Relaxed crystal structures

Mg2Zr3Bi3 (P63/mcm), relaxed in PBE:
{"group": "P6_3/mcm", "cell": {"a": 8.741, "c": 5.929}, "sites": [["Mg", "4d", "1/3", "2/3", 0], ["Zr", "6g", 0.2117, 0, 0.25], ["Bi", "6g", 0.6008, 0, 0.25]]}

Lu3Zr2Bi3 (P63/mcm), relaxed in PBE:
{"group": "P6_3/mcm", "cell": {"a": 8.893, "c": 6.022}, "sites": [["Zr", "4d", "1/3", "2/3", 0], ["Lu", "6g", 0.2461, 0, 0.25], ["Bi", "6g", 0.6083, 0, 0.25]]}
